Relaxed crystal structures

KNaBi2Ti4O12 (Amm2), relaxed in r2SCAN:
{"group": "Amm2", "cell": {"a": 7.7, "b": 7.615, "c": 8.603}, "sites": [["K", "2a", 0, 0, 0], ["Na", "2a", 0, 0, 0.4565], ["Bi", "2b", 0.5, 0, 0.4418], ["Bi", "2b", 0.5, 0, 0.9486], ["Ti", "8f", 0.2397, 0.2462, 0.7348], ["O", "4c", 0.263, 0, 0.7966], ["O", "4c", 0.2768, 0, 0.2689], ["O", "4d", 0, 0.2392, 0.2668], ["O", "4e", 0.5, 0.2425, 0.7997], ["O", "8f", 0.2555, 0.2304, 0.5331]]}

KNaBi2Ti4O12 (R3), relaxed in r2SCAN:
{"group": "R3", "cell": {"a": 5.506, "c": 27.515}, "sites": [["Bi", "3a", 0, 0, 0.142], ["Bi", "3a", 0, 0, 0.642], ["K", "3a", 0, 0, 0.3785], ["Na", "3a", 0, 0, 0.8848], ["Ti", "3a", 0, 0, 0.0023], ["Ti", "3a", 0, 0, 0.2558], ["Ti", "3a", 0, 0, 0.5039], ["Ti", "3a", 0, 0, 0.7578], ["O", "9b", 0.8515, 0.6558, 0.0354], ["O", "9b", 0.3338, 0.1177, 0.2882], ["O", "9b", 0.8812, 0.6553, 0.5356], ["O", "9b", 0.3307, 0.1101, 0.7902]]}
